Relaxed structures from a DFT study of W on Ta's site at the top of the slip by 1/2[1-11] on (110) in Ta (Im-3m)

They can include metastable forms and reference structures, such as a clean host or a free molecule. Learned potentials proposed many of the starting structures, and made any amorphous part.

A guest at one site (Ta107W), relaxed in r2SCAN with the slip held:
108
Lattice="7.6326 -5.3971 0 1.9081 10.7941 0 -1.4311 0 21.1746" pbc="T T T"
Ta 5.724 -4.049 1.094
Ta 1.909 -1.349 1.094
Ta 4.77 -1.348 1.091
Ta 7.633 -1.35 1.092
Ta 6.677 1.347 1.095
Ta 0.956 1.351 1.092
Ta 3.817 1.352 1.094
Ta 2.863 4.049 1.095
Ta 5.724 4.048 1.095
Ta 8.586 4.045 1.093
Ta 1.908 6.744 1.092
Ta 4.77 6.747 1.091
Ta 3.816 -2.698 3.429
Ta 6.684 -2.699 3.432
Ta 0.001 0 3.435
Ta 2.861 0.008 3.43
Ta 5.725 -0.002 3.438
Ta 1.907 2.701 3.443
Ta 4.77 2.698 3.439
Ta 7.635 2.697 3.444
Ta 0.953 5.397 3.437
Ta 3.815 5.399 3.438
Ta 6.68 5.39 3.431
Ta 2.857 8.095 3.433
Ta 5.718 -4.047 5.734
Ta 1.915 -1.35 5.734
Ta 4.77 -1.354 5.753
Ta 7.635 -1.355 5.757
Ta 0.947 1.34 5.772
Ta 6.678 1.338 5.762
Ta 3.815 1.352 5.759
Ta 5.725 4.044 5.759
Ta 2.863 4.059 5.763
Ta 8.593 4.056 5.773
Ta 1.906 6.753 5.758
Ta 4.77 6.751 5.753
Ta 6.695 -2.799 8.099
Ta 3.816 -2.7 8.099
Ta 5.715 -0.057 8.105
W 0.001 0.002 8.074
Ta 2.835 0.02 8.084
Ta 1.922 2.726 8.106
Ta 4.771 2.698 8.106
Ta 7.62 2.672 8.107
Ta 0.954 5.397 8.109
Ta 6.706 5.377 8.082
Ta 3.825 5.452 8.105
Ta 2.844 8.196 8.1
Ta 5.249 -2.682 10.574
Ta 1.41 -0.005 10.553
Ta 4.274 0.003 10.574
Ta 7.148 0.018 10.587
Ta 0.478 2.716 10.583
Ta 3.338 2.69 10.586
Ta 6.201 2.708 10.586
Ta 2.393 5.378 10.587
Ta 5.267 5.398 10.572
Ta 8.133 5.399 10.551
Ta 1.431 8.074 10.584
Ta 4.291 8.081 10.574
Ta 3.338 -1.355 12.927
Ta 6.199 -1.346 12.929
Ta 2.382 1.34 12.923
Ta 5.244 1.35 12.929
Ta -0.477 1.351 12.92
Ta 1.431 4.045 12.928
Ta 4.296 4.049 12.929
Ta 7.16 4.058 12.922
Ta 0.476 6.748 12.928
Ta 3.341 6.743 12.929
Ta 6.203 6.752 12.927
Ta 2.387 9.443 12.921
Ta 5.25 -2.698 15.245
Ta 1.432 -0.003 15.244
Ta 4.293 -0.001 15.246
Ta 7.154 0.001 15.248
Ta 0.481 2.696 15.245
Ta 3.341 2.696 15.247
Ta 6.199 2.702 15.247
Ta 2.386 5.396 15.248
Ta 5.247 5.399 15.246
Ta 8.109 5.399 15.244
Ta 1.427 8.097 15.244
Ta 4.292 8.095 15.245
Ta 3.339 -1.349 17.589
Ta 6.203 -1.348 17.59
Ta -0.476 1.349 17.588
Ta 2.385 1.348 17.589
Ta 5.248 1.351 17.591
Ta 1.432 4.047 17.589
Ta 4.292 4.048 17.591
Ta 7.155 4.049 17.589
Ta 0.477 6.746 17.588
Ta 3.338 6.746 17.59
Ta 6.202 6.748 17.589
Ta 2.385 9.443 17.587
Ta 5.248 -2.7 19.928
Ta 1.43 -0.001 19.928
Ta 4.293 0.001 19.929
Ta 7.154 0 19.929
Ta 0.477 2.698 19.928
Ta 3.34 2.699 19.93
Ta 6.201 2.699 19.929
Ta 2.385 5.396 19.928
Ta 5.249 5.397 19.929
Ta 8.11 5.396 19.928
Ta 1.43 8.096 19.928
Ta 4.294 8.096 19.926

A guest at one site (Ta107W), relaxed in r2SCAN with the slip held:
108
Lattice="7.6326 -5.3971 0 1.9081 10.7941 0 -1.4311 0 21.1746" pbc="T T T"
Ta 5.727 -4.054 1.092
Ta 1.904 -1.348 1.091
Ta 4.771 -1.35 1.09
Ta 7.637 -1.349 1.092
Ta 0.954 1.349 1.099
Ta 6.677 1.346 1.095
Ta 3.814 1.355 1.092
Ta 2.859 4.046 1.102
Ta 5.724 4.047 1.096
Ta 8.589 4.05 1.102
Ta 1.909 6.747 1.095
Ta 4.772 6.75 1.096
Ta 3.819 -2.696 3.437
Ta 6.665 -2.692 3.416
Ta 2.876 -0.007 3.415
Ta 5.723 -0.003 3.436
Ta 4.768 2.697 3.439
Ta 7.631 2.694 3.435
Ta 0.953 5.393 3.44
Ta 3.817 5.401 3.435
Ta 6.681 5.398 3.439
Ta 2.863 8.101 3.439
Ta 0.016 0.023 3.472
Ta 1.892 2.676 3.472
Ta 5.765 -4.049 5.747
W 0.954 1.349 5.749
Ta 3.776 1.35 5.746
Ta 6.673 1.341 5.749
Ta 8.574 4.028 5.747
Ta 2.875 4.068 5.748
Ta 4.776 6.754 5.749
Ta 7.647 -1.396 5.75
Ta 1.893 -1.302 5.751
Ta 4.771 -1.35 5.754
Ta 5.724 4.047 5.753
Ta 1.908 6.747 5.754
Ta 3.811 -2.702 8.097
Ta 6.663 -2.69 8.109
Ta 0.013 0.026 8.053
Ta 2.878 -0.008 8.109
Ta 5.729 0.002 8.097
Ta 1.896 2.674 8.052
Ta 4.768 2.693 8.091
Ta 7.632 2.699 8.098
Ta 0.955 5.388 8.094
Ta 3.816 5.397 8.097
Ta 6.68 5.402 8.091
Ta 2.861 8.107 8.094
Ta 5.241 -2.7 10.59
Ta 1.433 0.002 10.57
Ta 4.3 0.003 10.59
Ta 7.158 0.001 10.58
Ta 0.476 2.695 10.57
Ta 3.334 2.698 10.563
Ta 6.201 2.699 10.58
Ta 2.384 5.398 10.58
Ta 5.247 5.398 10.58
Ta 8.116 5.397 10.563
Ta 1.431 8.094 10.581
Ta 4.29 8.094 10.581
Ta 6.202 -1.351 12.931
Ta 3.338 -1.348 12.931
Ta -0.476 1.347 12.924
Ta 2.385 1.351 12.923
Ta 5.247 1.351 12.929
Ta 1.431 4.046 12.926
Ta 4.293 4.047 12.924
Ta 7.156 4.048 12.926
Ta 0.477 6.746 12.93
Ta 3.339 6.746 12.93
Ta 6.202 6.746 12.93
Ta 2.385 9.446 12.926
Ta 5.247 -2.699 15.248
Ta 1.431 0.001 15.245
Ta 4.293 0 15.248
Ta 7.157 -0.002 15.25
Ta 0.478 2.698 15.246
Ta 3.34 2.699 15.245
Ta 6.202 2.698 15.248
Ta 2.386 5.397 15.248
Ta 5.247 5.397 15.246
Ta 8.109 5.397 15.247
Ta 1.431 8.096 15.247
Ta 4.293 8.097 15.249
Ta 6.202 -1.351 17.593
Ta 3.339 -1.349 17.589
Ta -0.477 1.35 17.591
Ta 2.384 1.349 17.592
Ta 5.249 1.349 17.591
Ta 1.433 4.048 17.591
Ta 4.294 4.048 17.59
Ta 7.154 4.047 17.591
Ta 0.478 6.746 17.591
Ta 3.338 6.746 17.591
Ta 6.202 6.747 17.592
Ta 2.384 9.446 17.592
Ta 5.247 -2.698 19.934
Ta 1.431 0 19.933
Ta 4.295 0.001 19.924
Ta 7.156 0.001 19.93
Ta 0.478 2.7 19.932
Ta 3.34 2.699 19.93
Ta 6.202 2.698 19.932
Ta 2.386 5.397 19.932
Ta 5.247 5.396 19.93
Ta 8.108 5.396 19.933
Ta 1.43 8.096 19.93
Ta 4.292 8.094 19.923

A guest at one site (Ta107W), relaxed in r2SCAN with the slip held:
108
Lattice="7.6326 -5.3971 0 1.9081 10.7941 0 -1.4311 0 21.1746" pbc="T T T"
Ta 5.712 -4.04 1.076
Ta 1.921 -1.358 1.076
Ta 4.769 -1.351 1.095
Ta 7.632 -1.354 1.097
Ta 0.938 1.327 1.132
Ta 3.812 1.348 1.097
Ta 6.677 1.347 1.095
Ta 5.729 4.049 1.097
Ta 2.864 4.051 1.095
Ta 8.602 4.069 1.133
Ta 4.772 6.748 1.095
Ta 1.908 6.751 1.097
Ta 3.816 -2.698 3.431
Ta 6.691 -2.745 3.43
W 0 0.001 3.431
Ta 2.816 -0.004 3.431
Ta 5.717 -0.01 3.432
Ta 1.921 2.718 3.433
Ta 4.771 2.699 3.431
Ta 7.62 2.679 3.432
Ta 0.954 5.397 3.432
Ta 3.824 5.407 3.433
Ta 6.725 5.401 3.431
Ta 2.85 8.141 3.431
Ta 4.768 -1.351 5.747
Ta 7.632 -1.353 5.742
Ta 0.939 1.327 5.709
Ta 3.813 1.348 5.743
Ta 6.678 1.348 5.746
Ta 2.863 4.05 5.747
Ta 5.728 4.049 5.743
Ta 8.603 4.069 5.709
Ta 1.908 6.749 5.742
Ta 4.772 6.748 5.747
Ta 5.711 -4.038 5.763
Ta 1.922 -1.359 5.763
Ta 3.816 -2.699 8.095
Ta 6.683 -2.698 8.096
Ta 0 0 8.088
Ta 2.86 0.002 8.095
Ta 5.724 -0.002 8.093
Ta 1.906 2.698 8.087
Ta 4.77 2.699 8.092
Ta 7.635 2.7 8.087
Ta 0.954 5.397 8.093
Ta 3.816 5.398 8.093
Ta 6.681 5.395 8.095
Ta 2.858 8.095 8.097
Ta 5.248 -2.698 10.581
Ta 1.43 0 10.578
Ta 4.294 0.001 10.58
Ta 7.155 0.001 10.579
Ta 0.48 2.699 10.577
Ta 3.339 2.698 10.577
Ta 6.201 2.699 10.578
Ta 2.386 5.397 10.58
Ta 5.247 5.396 10.581
Ta 8.111 5.397 10.579
Ta 1.428 8.094 10.577
Ta 4.294 8.096 10.581
Ta 3.34 -1.349 12.93
Ta 6.202 -1.349 12.93
Ta -0.477 1.349 12.93
Ta 2.386 1.349 12.928
Ta 5.247 1.349 12.93
Ta 1.432 4.048 12.929
Ta 4.293 4.048 12.929
Ta 7.154 4.048 12.93
Ta 0.477 6.746 12.928
Ta 3.339 6.746 12.93
Ta 6.201 6.747 12.93
Ta 2.385 9.445 12.928
Ta 1.431 0 15.25
Ta 4.294 0 15.249
Ta 7.155 0 15.249
Ta 0.478 2.698 15.249
Ta 3.339 2.698 15.249
Ta 6.201 2.698 15.25
Ta 2.385 5.396 15.249
Ta 1.43 8.097 15.25
Ta 4.293 8.096 15.247
Ta 5.248 -2.7 15.25
Ta 5.248 5.397 15.251
Ta 8.11 5.397 15.25
Ta 3.34 -1.349 17.587
Ta 6.203 -1.348 17.593
Ta 5.248 1.349 17.594
Ta -0.476 1.35 17.595
Ta 2.386 1.35 17.593
Ta 1.432 4.047 17.594
Ta 4.293 4.047 17.594
Ta 7.155 4.047 17.595
Ta 0.476 6.745 17.593
Ta 3.338 6.746 17.587
Ta 6.201 6.747 17.596
Ta 2.386 9.444 17.595
Ta 5.252 -2.699 19.93
Ta 1.429 0.005 19.93
Ta 4.292 -0.002 19.932
Ta 7.156 0 19.933
Ta 0.474 2.695 19.94
Ta 3.339 2.699 19.934
Ta 6.204 2.701 19.94
Ta 2.387 5.399 19.932
Ta 5.249 5.392 19.93
Ta 8.11 5.397 19.938
Ta 1.426 8.096 19.93
Ta 4.293 8.096 19.927

A guest at one site (Ta107W), relaxed in r2SCAN with the slip held:
108
Lattice="7.6326 -5.3971 0 1.9081 10.7941 0 -1.4311 0 21.1746" pbc="T T T"
Ta 5.775 -4.045 1.091
Ta 7.647 -1.397 1.09
Ta 1.894 -1.301 1.091
Ta 4.771 -1.35 1.09
W 0.954 1.349 1.091
Ta 3.765 1.347 1.091
Ta 6.671 1.338 1.089
Ta 5.724 4.048 1.09
Ta 8.572 4.027 1.09
Ta 2.876 4.069 1.091
Ta 1.908 6.746 1.09
Ta 4.777 6.757 1.09
Ta 3.818 -2.697 3.428
Ta 6.667 -2.69 3.447
Ta 0.015 0.021 3.389
Ta 2.874 -0.008 3.447
Ta 5.722 -0.002 3.428
Ta 1.893 2.678 3.389
Ta 4.766 2.697 3.425
Ta 7.631 2.696 3.427
Ta 0.954 5.392 3.425
Ta 3.818 5.4 3.428
Ta 6.683 5.398 3.425
Ta 2.863 8.101 3.425
Ta 5.727 -4.053 5.748
Ta 1.904 -1.349 5.749
Ta 4.771 -1.349 5.749
Ta 7.637 -1.35 5.749
Ta 0.954 1.35 5.739
Ta 6.677 1.347 5.745
Ta 3.813 1.354 5.747
Ta 2.859 4.045 5.739
Ta 5.724 4.047 5.744
Ta 8.589 4.051 5.738
Ta 1.908 6.747 5.744
Ta 4.772 6.749 5.745
Ta 3.816 -2.701 8.1
Ta 6.678 -2.699 8.094
Ta 0 -0.001 8.093
Ta 2.863 0 8.093
Ta 5.725 0 8.1
Ta 1.908 2.7 8.093
Ta 4.771 2.699 8.094
Ta 7.632 2.7 8.094
Ta 0.955 5.4 8.096
Ta 3.816 5.397 8.093
Ta 6.678 5.395 8.095
Ta 2.861 8.095 8.095
Ta 5.247 -2.698 10.582
Ta 1.431 0 10.579
Ta 4.294 0.001 10.581
Ta 7.156 0 10.583
Ta 0.477 2.698 10.581
Ta 3.339 2.699 10.58
Ta 6.203 2.698 10.58
Ta 2.385 5.396 10.581
Ta 5.246 5.397 10.58
Ta 8.109 5.397 10.582
Ta 1.431 8.095 10.581
Ta 4.292 8.097 10.582
Ta 6.202 -1.35 12.933
Ta 3.339 -1.349 12.929
Ta -0.477 1.349 12.932
Ta 2.385 1.35 12.932
Ta 5.249 1.35 12.93
Ta 1.432 4.047 12.932
Ta 4.293 4.048 12.93
Ta 7.155 4.048 12.931
Ta 0.478 6.746 12.931
Ta 3.338 6.746 12.931
Ta 6.201 6.746 12.932
Ta 2.384 9.446 12.932
Ta 4.294 0.001 15.245
Ta 4.293 8.095 15.245
Ta 5.247 -2.698 15.254
Ta 1.431 -0.001 15.254
Ta 7.157 0.001 15.251
Ta 0.478 2.699 15.254
Ta 3.34 2.7 15.251
Ta 6.201 2.698 15.252
Ta 2.386 5.397 15.253
Ta 5.247 5.396 15.251
Ta 8.109 5.396 15.254
Ta 1.43 8.094 15.251
Ta 3.34 -1.349 17.59
Ta 6.206 -1.349 17.592
Ta -0.477 1.349 17.601
Ta 5.245 1.347 17.595
Ta 2.383 1.355 17.592
Ta 1.428 4.045 17.603
Ta 4.293 4.048 17.595
Ta 7.158 4.05 17.602
Ta 0.478 6.746 17.596
Ta 3.341 6.749 17.595
Ta 6.204 6.741 17.592
Ta 2.38 9.445 17.592
Ta 5.234 -2.69 19.912
Ta 1.445 -0.009 19.912
Ta 4.292 -0.001 19.931
Ta 7.155 -0.005 19.935
Ta 3.335 2.697 19.935
Ta 6.2 2.696 19.931
Ta 2.387 5.4 19.932
Ta 5.252 5.398 19.935
Ta 1.432 8.101 19.935
Ta 4.295 8.097 19.931
Ta 0.46 2.676 19.972
Ta 8.126 5.419 19.972

A guest at one site (Ta107W), relaxed in r2SCAN with the slip held:
108
Lattice="7.6326 -5.3971 0 1.9081 10.7941 0 -1.4311 0 21.1746" pbc="T T T"
Ta 1.925 -1.327 1.047
Ta 3.8 1.327 1.047
Ta 5.726 -4.046 1.086
Ta 4.784 -1.359 1.106
Ta 7.631 -1.35 1.086
Ta 6.674 1.348 1.083
Ta 0.941 1.359 1.106
Ta 2.861 4.042 1.083
Ta 8.591 4.05 1.083
Ta 5.726 4.051 1.085
Ta 1.905 6.744 1.085
Ta 4.771 6.751 1.083
Ta 3.811 -2.698 3.43
Ta 6.678 -2.698 3.432
Ta 0.003 -0.005 3.43
Ta 2.862 0 3.422
Ta 5.722 0.005 3.43
Ta 1.913 2.698 3.43
Ta 4.768 2.696 3.419
Ta 7.633 2.699 3.427
Ta 0.952 5.395 3.427
Ta 3.816 5.397 3.426
Ta 6.68 5.399 3.427
Ta 2.864 8.099 3.419
Ta 1.908 -1.351 5.745
Ta 4.771 -1.35 5.744
Ta 0.954 1.349 5.745
Ta 3.818 1.35 5.745
Ta 6.679 1.35 5.747
Ta 2.863 4.048 5.747
Ta 5.724 4.048 5.746
Ta 8.586 4.048 5.747
Ta 1.908 6.747 5.745
Ta 4.769 6.746 5.747
Ta 5.724 -4.048 5.752
Ta 7.634 -1.348 5.753
Ta 3.815 -2.699 8.096
Ta 6.679 -2.698 8.099
Ta 0 0.001 8.096
Ta 2.863 0 8.097
Ta 5.724 -0.001 8.096
Ta 1.909 2.698 8.096
Ta 4.772 2.698 8.097
Ta 7.632 2.699 8.097
Ta 0.954 5.397 8.098
Ta 3.816 5.397 8.098
Ta 6.678 5.397 8.097
Ta 2.861 8.096 8.098
Ta 5.247 -2.699 10.581
Ta 1.43 0 10.583
Ta 4.293 -0.001 10.584
Ta 7.156 0 10.583
Ta 0.479 2.699 10.584
Ta 3.341 2.698 10.582
Ta 6.202 2.698 10.583
Ta 2.386 5.397 10.583
Ta 5.247 5.397 10.582
Ta 8.11 5.398 10.584
Ta 1.429 8.096 10.583
Ta 4.292 8.096 10.584
Ta 3.339 -1.349 12.935
Ta 6.202 -1.349 12.928
Ta 5.248 1.349 12.933
Ta -0.477 1.35 12.936
Ta 2.386 1.351 12.935
Ta 1.432 4.048 12.933
Ta 4.293 4.048 12.935
Ta 7.155 4.047 12.933
Ta 0.478 6.746 12.935
Ta 3.339 6.746 12.934
Ta 6.2 6.745 12.928
Ta 2.384 9.444 12.936
Ta 5.247 -2.699 15.248
Ta 4.29 0.005 15.25
Ta 8.112 5.392 15.25
Ta 1.431 0 15.259
Ta 7.154 -0.002 15.253
Ta 0.482 2.698 15.25
Ta 3.337 2.695 15.261
Ta 6.201 2.698 15.254
Ta 2.386 5.397 15.254
Ta 5.249 5.399 15.253
Ta 1.433 8.098 15.261
Ta 4.288 8.097 15.25
Ta 3.352 -1.359 17.574
Ta 6.2 -1.351 17.594
Ta 2.369 1.327 17.633
Ta 5.243 1.347 17.597
Ta -0.491 1.359 17.574
Ta 1.431 4.043 17.597
Ta 7.161 4.049 17.598
Ta 4.296 4.051 17.595
Ta 0.475 6.743 17.595
Ta 6.203 6.747 17.594
Ta 3.34 6.752 17.597
Ta 2.401 9.467 17.634
Ta 5.247 -2.699 19.927
W 1.431 0 19.927
Ta 4.241 -0.004 19.927
Ta 7.148 -0.01 19.927
Ta 0.492 2.65 19.928
Ta 3.355 2.719 19.927
Ta 6.201 2.699 19.927
Ta 2.385 5.397 19.927
Ta 5.255 5.407 19.928
Ta 8.162 5.401 19.928
Ta 1.416 8.075 19.928
Ta 4.279 8.144 19.927
